Relaxed surfaces of ScCTaN (P4/nmm)

Miller indices refer to the conventional cell with roughly a = 3.2 Å, c = 9.0 Å. A slab's termination, or an adsorbate's site, needn't be the most stable one. Unless it was free, the lattice is the bulk crystal's, which may come from another functional.

A (001) slab (2 C, 2 N, 2 Sc and 2 Ta atoms), relaxed in RPBE:
8
Lattice="3.1816 0 0 0 3.1816 0 0 0 21.6993" pbc="T T F"
N 0.795 0.795 7.489
Sc 2.386 2.386 7.511
Ta 0.795 0.795 9.736
C 2.386 2.386 9.732
C 0.795 0.795 11.967
Ta 2.386 2.386 11.963
Sc 0.795 0.795 14.188
N 2.386 2.386 14.21

A (001) slab with O added as an adsorbate (8 C, 8 N, 1 O, 8 Sc and 8 Ta atoms), relaxed in RPBE with the first 16 atoms held:
33
Lattice="6.3632 0 0 0 6.3632 0 0 0 21.6993" pbc="T T F"
N 0.795 0.795 6.239
N 3.977 0.795 6.239
N 0.795 3.977 6.239
N 3.977 3.977 6.239
Sc 2.386 2.386 6.261
Sc 5.568 2.386 6.261
Sc 2.386 5.568 6.261
Sc 5.568 5.568 6.261
Ta 0.795 0.795 8.486
Ta 3.977 0.795 8.486
C 2.386 2.386 8.482
C 5.568 2.386 8.482
Ta 0.795 3.977 8.486
Ta 3.977 3.977 8.486
C 2.386 5.568 8.482
C 5.568 5.568 8.482
C 3.977 0.811 10.71
C 3.977 3.962 10.71
C 0.795 0.796 10.769
Ta 2.344 2.386 10.795
Ta 5.61 2.386 10.795
C 0.795 3.977 10.769
Ta 2.35 5.568 10.762
Ta 5.604 5.568 10.762
N 2.52 5.568 12.793
N 5.434 5.568 12.793
Sc 3.977 0.801 12.936
N 2.389 2.386 12.945
N 5.565 2.386 12.945
Sc 3.977 3.971 12.936
Sc 0.795 0.652 13.31
Sc 0.795 4.121 13.31
O 0.795 5.568 14.664

A (001) slab (8 C, 8 N, 8 Sc and 8 Ta atoms), relaxed in RPBE with the first 16 atoms held:
32
Lattice="6.3632 0 0 0 6.3632 0 0 0 21.6993" pbc="T T F"
N 0.795 0.795 6.239
N 3.977 0.795 6.239
N 0.795 3.977 6.239
N 3.977 3.977 6.239
Sc 2.386 2.386 6.261
Sc 5.568 2.386 6.261
Sc 2.386 5.568 6.261
Sc 5.568 5.568 6.261
Ta 0.795 0.795 8.486
Ta 3.977 0.795 8.486
C 2.386 2.386 8.482
C 5.568 2.386 8.482
Ta 0.795 3.977 8.486
Ta 3.977 3.977 8.486
C 2.386 5.568 8.482
C 5.568 5.568 8.482
C 0.795 0.796 10.716
C 3.977 0.795 10.716
Ta 2.386 2.386 10.712
Ta 5.568 2.386 10.712
C 0.795 3.977 10.716
C 3.977 3.977 10.716
Ta 2.386 5.568 10.711
Ta 5.568 5.568 10.711
Sc 0.795 0.795 12.939
Sc 3.977 0.796 12.939
Sc 0.795 3.977 12.939
Sc 3.977 3.977 12.939
N 2.386 2.386 12.962
N 5.568 2.386 12.962
N 2.386 5.568 12.963
N 5.568 5.568 12.963
